Relaxed surfaces of SnCd6Se4S4 (P-42m)

Miller indices refer to the conventional cell with roughly a = 5.8 Å, c = 11.8 Å. A slab's termination, or an adsorbate's site, needn't be the most stable one. Unless it was free, the lattice is the bulk crystal's, which may come from another functional.

A (001) slab (12 Cd, 8 S, 8 Se and 2 Sn atoms), relaxed in r2SCAN+rVV10:
30
Lattice="8.3428 0 0 0 8.3428 0 0 0 25.9011" pbc="T T F"
Sn 0 0 6.916
Se 2.143 0 8.383
Se 6.2 0 8.383
Se 1.199 4.171 8.587
Se 7.144 4.171 8.587
Cd 1.926 2.021 10.07
Cd 6.417 2.021 10.07
Cd 1.926 6.322 10.07
Cd 6.417 6.322 10.07
S 4.171 2.023 11.325
S 4.171 6.32 11.325
S 0 1.984 11.696
S 0 6.359 11.696
Cd 4.171 4.171 12.654
Cd 4.171 0 12.951
Cd 0 4.171 12.951
Cd 0 0 13.247
S 2.187 4.171 14.205
S 6.156 4.171 14.205
S 2.149 0 14.576
S 6.194 0 14.576
Cd 2.15 2.245 15.831
Cd 6.193 2.245 15.831
Cd 2.15 6.098 15.831
Cd 6.193 6.098 15.831
Se 0 2.973 17.314
Se 0 5.37 17.314
Se 4.171 2.028 17.518
Se 4.171 6.315 17.518
Sn 4.171 4.171 18.985

A (001) slab (6 Cd, 4 S, 4 Se and 1 Sn atoms), relaxed in r2SCAN+rVV10 with the first 8 atoms held:
15
Lattice="5.8993 0 0 0 5.8993 0 0 0 24.6484" pbc="T T F"
Cd 2.95 0 10.056
Cd 0 2.95 10.056
S 4.421 1.478 11.506
S 1.478 4.421 11.506
Cd 0 0 12.951
Cd 2.95 2.95 12.951
S 1.478 1.478 14.395
S 4.421 4.421 14.395
Sn 0 0 6.983
Se 1.531 1.531 8.413
Se 4.368 4.368 8.413
Cd 2.95 0 15.879
Cd 0 2.95 15.879
Se 3.801 2.099 17.407
Se 2.099 3.801 17.407

A (110) slab (18 Cd, 12 S, 12 Se and 3 Sn atoms), relaxed in r2SCAN+rVV10 with the first 15 atoms held:
45
Lattice="8.3428 0 0 0 11.5211 0 0 0 24.9419" pbc="T T F"
Se 4.171 1.253 11.361
Cd 2.086 2.866 11.495
Cd 6.257 2.866 11.495
S 0 7.205 11.5
S 4.171 7.205 11.49
Cd 2.086 8.656 11.495
Cd 6.257 8.656 11.495
Se 0 1.253 11.628
Sn 4.171 0 13.581
S 2.081 4.316 13.581
S 6.262 4.316 13.581
Cd 0 5.761 13.581
Cd 4.171 5.761 13.581
Se 1.952 10.268 13.581
Se 6.391 10.268 13.581
Se 4.171 1.683 6.26
S 0 7.025 7.167
S 4.171 7.128 7.214
Se 0 1.328 7.266
Cd 2.334 2.587 7.649
Cd 6.009 2.587 7.649
Cd 2.042 8.258 7.736
Cd 6.301 8.258 7.736
Cd 0 5.761 9.346
Cd 4.171 5.798 9.338
S 2.1 4.32 9.441
S 6.242 4.32 9.441
Se 2.237 10.283 9.364
Se 6.106 10.283 9.364
Sn 0 11.515 9.409
Se 0 1.32 15.394
S 0 7.308 15.601
Cd 2.142 2.875 15.716
Cd 6.201 2.875 15.716
S 4.171 7.237 15.675
Cd 2.137 8.735 15.747
Cd 6.206 8.735 15.747
Se 4.171 1.203 15.814
Cd 0 5.416 17.214
Sn 0 11.139 17.237
Cd 4.171 5.346 17.311
S 2.06 4.221 17.844
S 6.283 4.221 17.844
Se 2.131 10.197 17.953
Se 6.211 10.197 17.953

A (100) slab (24 Cd, 16 S, 16 Se and 4 Sn atoms), relaxed in r2SCAN+rVV10:
60
Lattice="5.8993 0 0 0 23.0422 0 0 0 26.1785" pbc="T T F"
Cd 0.064 14.412 8.373
Cd 5.835 20.152 8.373
Se 4.548 1.4 8.466
Cd 2.95 5.761 8.45
Se 1.351 10.121 8.466
Se 4.233 12.672 8.533
Se 1.667 21.891 8.533
S 1.286 4.136 8.639
S 4.613 7.385 8.639
S 1.683 16.073 8.627
S 4.216 18.49 8.627
Cd 2.941 2.766 10.028
Cd 2.958 8.756 10.028
Sn 0.016 0.182 10.121
Sn 5.884 11.339 10.121
Cd 0 5.761 10.16
Cd 2.906 14.421 10.169
Cd 0 17.282 10.175
Cd 2.993 20.143 10.169
S 4.371 4.291 11.598
S 1.528 7.23 11.598
Se 1.466 12.794 11.64
S 4.437 15.809 11.632
S 1.462 18.755 11.632
Se 4.433 21.77 11.64
Se 1.646 1.228 11.752
Se 4.254 10.293 11.752
Cd 0.01 2.865 13.007
Cd 5.889 8.656 13.007
Cd 2.95 5.761 13.085
Cd 2.95 17.282 13.093
Cd 5.889 14.386 13.172
Cd 0.01 20.178 13.172
Se 4.254 12.749 14.426
Se 1.646 21.814 14.426
Se 4.433 1.272 14.538
S 1.462 4.288 14.547
S 4.437 7.233 14.547
Se 1.466 10.249 14.538
S 1.528 15.812 14.581
S 4.371 18.751 14.581
Cd 2.993 2.9 16.01
Cd 0 5.761 16.004
Cd 2.906 8.621 16.01
Cd 0 17.282 16.019
Sn 5.884 11.703 16.057
Sn 0.016 22.86 16.057
Cd 2.958 14.287 16.15
Cd 2.941 20.277 16.15
S 4.613 15.657 17.54
S 1.286 18.906 17.54
Se 1.667 1.151 17.646
S 4.216 4.552 17.552
S 1.683 6.969 17.552
Se 4.233 10.37 17.646
Se 1.351 12.921 17.712
Cd 2.95 17.282 17.728
Se 4.548 21.642 17.712
Cd 5.835 2.89 17.806
Cd 0.064 8.631 17.806

A (101) slab (24 Cd, 16 S, 16 Se and 4 Sn atoms), relaxed in r2SCAN+rVV10:
60
Lattice="11.7985 0 0 0 12.9436 0 0 0 24.8819" pbc="T T F"
Se 1.202 9.642 7.502
S 4.174 3.172 7.627
Se 7.266 9.699 7.55
S 10.366 3.126 7.826
Cd 0.282 4.596 8.421
Cd 5.569 1.589 8.725
Se 4.395 12.147 8.842
Se 10.187 12.114 8.755
Cd 8.347 7.786 8.859
Cd 2.727 8.241 8.929
Cd 11.6 1.29 9.025
S 7.238 5.63 9.14
S 1.818 5.924 9.597
Sn 5.984 10.312 9.585
Sn 11.741 10.252 9.574
Cd 3.443 3.872 9.804
Cd 8.859 3.885 9.807
S 7.446 1.813 10.373
S 1.648 1.958 10.508
Se 10.258 8.403 10.542
Se 4.525 8.508 10.706
Cd 2.998 12.776 11.007
Cd 8.867 12.757 11.004
Cd 6.017 6.315 11.202
Cd 0.006 6.451 11.399
Se 7.537 10.596 11.605
Se 1.513 10.656 11.56
S 10.356 4.426 11.843
S 4.544 4.388 12.004
Cd 6.045 2.365 12.408
Cd 0.146 2.513 12.474
S 10.443 0.49 12.878
S 4.457 0.451 13.039
Se 1.637 7.226 13.277
Se 7.412 7.165 13.322
Cd 5.905 11.37 13.483
Cd 0.118 11.506 13.68
Cd 8.897 5.046 13.875
Cd 2.968 5.064 13.878
Se 10.424 9.313 14.176
Se 4.359 9.418 14.34
S 7.547 2.92 14.374
S 1.547 3.064 14.509
Cd 2.96 0.993 15.075
Cd 9.343 1.006 15.078
Sn 0.085 7.509 15.297
Sn 5.841 7.569 15.308
S 7.717 11.897 15.285
S 1.339 12.191 15.742
Cd 5.701 3.588 15.857
Se 10.294 5.674 16.04
Cd 8.627 9.58 15.953
Cd 2.447 10.035 16.023
Se 4.288 5.707 16.126
Cd 11.468 3.289 16.157
Cd 6.182 0.281 16.461
S 4.467 1.752 17.056
S 10.073 1.706 17.254
Se 1.366 8.122 17.332
Se 7.101 8.179 17.38

A (102) slab (18 Cd, 12 S, 12 Se and 3 Sn atoms), relaxed in r2SCAN+rVV10 with the first 15 atoms held:
45
Lattice="5.8993 0 0 0 16.4906 0 0 0 24.952" pbc="T T F"
Se 4.33 10.047 11.311
S 4.421 1.871 11.513
Cd 0 3.937 11.522
Sn 0 8.049 11.512
Cd 0 12.162 11.501
S 4.421 14.227 11.511
Cd 0 16.294 11.512
Se 4.33 6.051 11.712
Se 1.569 7.802 13.504
Cd 2.95 1.826 13.583
Se 1.569 4.076 13.641
Cd 2.95 10.051 13.562
S 1.478 12.122 13.567
Cd 2.95 14.184 13.572
S 1.478 16.246 13.578
Se 4.46 10.373 6.734
Se 4.386 14.311 7.135
S 4.312 2.001 7.233
S 4.191 6.126 7.242
Sn 0.007 12.25 7.447
Cd 5.384 8.2 7.803
Cd 5.604 0.038 7.86
Cd 5.465 4.112 7.853
Cd 3.002 1.949 9.403
S 1.475 3.983 9.439
Cd 2.939 6.082 9.445
Se 1.489 8.318 9.449
Se 1.629 11.949 9.384
Cd 2.979 14.215 9.447
S 1.557 16.32 9.457
Se 4.388 5.836 15.293
S 4.53 14.198 15.548
S 4.501 10.028 15.564
Sn 5.877 3.758 15.669
Cd 0.026 7.914 15.748
Cd 0.045 12.128 15.739
Cd 0.126 16.305 15.818
Se 4.257 1.803 15.868
Cd 2.564 5.848 17.123
Cd 2.617 10.046 17.196
Cd 2.645 14.22 17.228
Se 1.271 3.743 17.793
S 1.466 7.965 17.787
S 1.47 12.12 17.796
Se 1.727 16.479 17.818

A (102) slab (18 Cd, 12 S, 12 Se and 3 Sn atoms), relaxed in r2SCAN+rVV10 with the first 15 atoms held:
45
Lattice="5.8993 0 0 0 16.4906 0 0 0 24.952" pbc="T T F"
Se 4.33 10.047 11.311
S 4.421 1.871 11.513
Cd 0 3.937 11.522
Sn 0 8.049 11.512
Cd 0 12.162 11.501
S 4.421 14.227 11.511
Cd 0 16.294 11.512
Se 4.33 6.051 11.712
Se 1.569 7.802 13.504
Cd 2.95 1.826 13.583
Se 1.569 4.076 13.641
Cd 2.95 10.051 13.562
S 1.478 12.122 13.567
Cd 2.95 14.184 13.572
S 1.478 16.246 13.578
Se 4.373 10.361 6.834
Se 4.38 14.316 7.143
S 4.316 1.994 7.237
S 4.199 6.113 7.242
Sn 5.884 12.234 7.433
Cd 5.376 8.191 7.816
Cd 5.605 0.03 7.865
Cd 5.468 4.102 7.859
Cd 3 1.944 9.403
S 1.479 3.982 9.443
Cd 2.938 6.081 9.443
Se 1.491 8.319 9.45
Se 1.616 11.945 9.375
Cd 2.97 14.201 9.448
S 1.559 16.318 9.463
Se 4.389 5.835 15.306
S 4.499 10.03 15.566
S 4.528 14.202 15.553
Sn 5.879 3.758 15.673
Cd 0.025 7.917 15.747
Cd 0.041 12.13 15.739
Cd 0.126 16.304 15.811
Se 4.262 1.799 15.864
Cd 2.558 5.845 17.136
Cd 2.614 10.048 17.199
Cd 2.638 14.224 17.235
Se 1.751 0.016 17.793
Se 1.285 3.724 17.791
S 1.466 7.967 17.786
S 1.468 12.124 17.796

A (102) slab (36 Cd, 24 S, 24 Se and 6 Sn atoms), relaxed in r2SCAN+rVV10:
90
Lattice="11.7985 0 0 0 16.4906 0 0 0 26.881" pbc="T T F"
Se 1.481 12.521 7.044
S 1.412 4.104 7.224
S 1.468 8.278 7.273
Se 2.175 16.246 7.534
Cd 2.636 10.364 7.77
Cd 2.482 6.177 7.892
Cd 2.685 2.224 8.004
Se 5.216 10.471 8.35
Se 3.879 14.882 8.71
Sn 11.736 12.277 8.989
Se 10.318 14.414 8.992
Cd 11.468 8.253 9.08
S 10.341 1.907 9.213
Cd 11.576 4.088 9.212
S 10.132 6.123 9.184
Cd 0.148 0.002 9.325
Se 10.081 10.444 9.273
S 4.481 6.323 9.462
S 4.613 2.311 9.599
Cd 5.577 0.017 9.804
Sn 5.56 12.638 9.751
Cd 5.632 8.517 9.942
Cd 5.833 4.416 10.202
Se 1.7 12.059 10.952
Se 1.455 8.294 11.236
Se 7.524 11.939 11.249
Cd 8.939 14.187 11.206
Cd 2.84 14.389 11.238
Cd 9.105 1.844 11.334
S 1.411 4.046 11.365
Cd 9.118 6.068 11.406
S 7.461 16.312 11.357
S 1.545 0.025 11.488
Cd 2.861 6.113 11.542
Cd 2.988 2.107 11.64
Se 7.571 8.266 11.604
S 7.66 3.962 11.724
Se 4.408 9.933 13.084
Cd 0.227 12.177 13.097
Se 10.307 10.15 13.208
Sn 0.071 8.14 13.322
S 4.422 14.202 13.266
S 10.452 14.201 13.276
Cd 5.939 12.122 13.398
Cd 5.922 16.245 13.408
Cd 0.04 3.976 13.483
Cd 0.023 16.344 13.473
S 4.553 1.898 13.605
S 10.322 1.897 13.615
Sn 5.971 7.958 13.559
Se 4.408 5.948 13.673
Cd 6.127 3.921 13.784
Se 10.308 6.165 13.797
S 1.761 12.136 15.157
Cd 8.887 13.991 15.241
Se 1.672 7.832 15.277
Cd 8.761 9.986 15.339
S 7.444 16.074 15.393
Cd 3.219 10.03 15.475
S 7.31 12.052 15.516
Cd 3.205 14.254 15.547
S 1.562 16.277 15.524
Cd 8.739 1.709 15.643
Se 1.625 4.16 15.632
Se 7.354 7.804 15.645
Cd 3.039 1.911 15.675
Se 7.599 4.04 15.929
Cd 11.732 11.683 16.679
Cd 11.532 7.581 16.939
Sn 11.459 3.46 17.13
Cd 11.476 16.081 17.077
S 10.512 13.788 17.282
S 10.381 9.775 17.419
Se 4.181 5.655 17.608
Cd 6.047 16.096 17.556
S 4.233 9.975 17.697
Cd 5.676 12.01 17.669
S 4.442 14.191 17.668
Cd 5.569 7.845 17.801
Se 4.419 1.684 17.889
Sn 5.837 3.821 17.892
Se 9.779 1.217 18.171
Se 11.115 5.627 18.531
Cd 8.584 13.875 18.877
Cd 8.381 9.921 18.989
Cd 8.535 5.735 19.111
Se 8.075 16.343 19.347
S 7.367 7.821 19.607
S 7.311 11.995 19.657
Se 7.38 3.578 19.837
